Y3NiAl5 (P-62m)

Y3NiAl5 was modelled from La3NiAl5 (P-62m; itself a constructed crystal) by replacing La by Y.

r2SCAN: meta-GGA DFT (our DFT code), gave the structure
HSE06: hybrid DFT (our DFT code), relaxed for itself
PBEsol: plane-wave DFT (our DFT code), relaxed for itself

Computing times, on virtual CPUs of a shared AMD EPYC server
Method | k-points | One run
r2SCAN (our DFT code) | 5×5×7 | 29 s on 1 CPU
PBEsol (our DFT code) | 5×5×7 | 19 s on 1 CPU
SCAN (VASP) | 5×5×7 | not given
r2SCAN-L (VASP) | 5×5×7 | not given
HSE06 (our DFT code) | 5×5×7 | 72 s on 4 CPUs
One run is the wall time to compute the 9-atom cell from scratch, at fixed geometry with those k-points, plus any analysis of its bands, orbitals and charges, which differs between methods.

The properties listed below are for a state with no moment on Ni. The resistivity is only the part that phonons cause in a perfect, ordered crystal, by the Boltzmann equation with harmonic phonons and no thermal expansion. In tests, half of 74 compounds measured 1.1 to 2 times r2SCAN's value, or 1.2 to 2.1 times PBEsol's, in part from their defects. A quarter measured more, carbides often several times as much, and a few about a third less than was computed. The mean over directions is the inverse of the mean conductivity, and is near a polycrystal's value. HSE06 tends to make a metal's bands too wide and its moments too large, so a GGA is often nearer to measurement. The density of states is a broadened average over interpolated bands, and can be 20% or more from the value at the Fermi level itself.

Hexagonal, P-62m (No. 189), with a = 6.956 Å, c = 4.302 Å
Al 2d (1/3, 2/3, 1/2), 3g (0, 0.2288, 1/2)
Ni 1a (0, 0, 0)
Y 3f (0, 0.5969, 0)

At 0 K, r2SCAN finds no imaginary vibration in a supercell of 108 atoms.

Formation energy (eV/atom): r2SCAN gives −0.615, HSE06 gives −0.651, PBEsol gives −0.579
Volume per atom (Å³): r2SCAN gives 20.03, HSE06 gives 20.01, PBEsol gives 19.59
Resistivity from phonons at 300 K (mean over directions), in μΩ cm: r2SCAN gives 24.6, PBEsol gives 24.7
Bulk modulus (GPa): HSE06 gives 86, PBEsol gives 87
Density of states at E_F (states/eV per atom): r2SCAN gives 0.31, HSE06 gives 0.25, PBEsol gives 0.35
Shear modulus (GPa): HSE06 gives 67, PBEsol gives 63

It has no band gap in r2SCAN. It has none in HSE06 either. The machine-learned potential SevenNet-0 disagrees on the shear modulus, giving 31 GPa.